Relaxed crystal structures

Rb2PtI4Cl2 (I4/mmm), relaxed in r2SCAN+rVV10:
{"group": "I4/mmm", "cell": {"a": 7.782, "c": 10.424}, "sites": [["Rb", "4d", 0, 0.5, 0.25], ["Pt", "2a", 0, 0, 0], ["Cl", "4e", 0, 0, 0.2252], ["I", "8h", 0.2437, 0.2437, 0]]}

K2PtI4Cl2 (I4/mmm), relaxed in r2SCAN+rVV10:
{"group": "I4/mmm", "cell": {"a": 7.819, "c": 9.906}, "sites": [["K", "4d", 0, 0.5, 0.25], ["Pt", "2a", 0, 0, 0], ["Cl", "4e", 0, 0, 0.2363], ["I", "8h", 0.2422, 0.2422, 0]]}

Cs2PtI4Cl2 (I4/mmm), relaxed in r2SCAN+rVV10:
{"group": "I4/mmm", "cell": {"a": 7.786, "c": 11.091}, "sites": [["Cs", "4d", 0, 0.5, 0.25], ["Pt", "2a", 0, 0, 0], ["Cl", "4e", 0, 0, 0.2121], ["I", "8h", 0.2441, 0.2441, 0]]}

K2PdBr4Cl2 (I4/mmm), relaxed in r2SCAN+rVV10:
{"group": "I4/mmm", "cell": {"a": 7.123, "c": 9.881}, "sites": [["K", "4d", 0, 0.5, 0.25], ["Pd", "2a", 0, 0, 0], ["Cl", "4e", 0, 0, 0.2356], ["Br", "8h", 0.2457, 0.2457, 0]]}

Rb2SnI4Cl2 (I4/mmm), relaxed in r2SCAN:
{"group": "I4/mmm", "cell": {"a": 8.216, "c": 10.585}, "sites": [["Rb", "4d", 0, 0.5, 0.25], ["Sn", "2a", 0, 0, 0], ["Cl", "4e", 0, 0, 0.233], ["I", "8h", 0.2467, 0.2467, 0]]}

K2PtI4Br2 (I4/mmm), relaxed in r2SCAN+rVV10:
{"group": "I4/mmm", "cell": {"a": 7.829, "c": 10.332}, "sites": [["K", "4d", 0, 0.5, 0.25], ["Pt", "2a", 0, 0, 0], ["Br", "4e", 0, 0, 0.2408], ["I", "8h", 0.2418, 0.2418, 0]]}

Rb2TiI4Cl2 (I4/mmm), relaxed in r2SCAN:
{"group": "I4/mmm", "cell": {"a": 8.162, "c": 10.24}, "sites": [["Rb", "4d", 0, 0.5, 0.25], ["Ti", "2a", 0, 0, 0], ["Cl", "4e", 0, 0, 0.2239], ["I", "8h", 0.2426, 0.2426, 0]]}
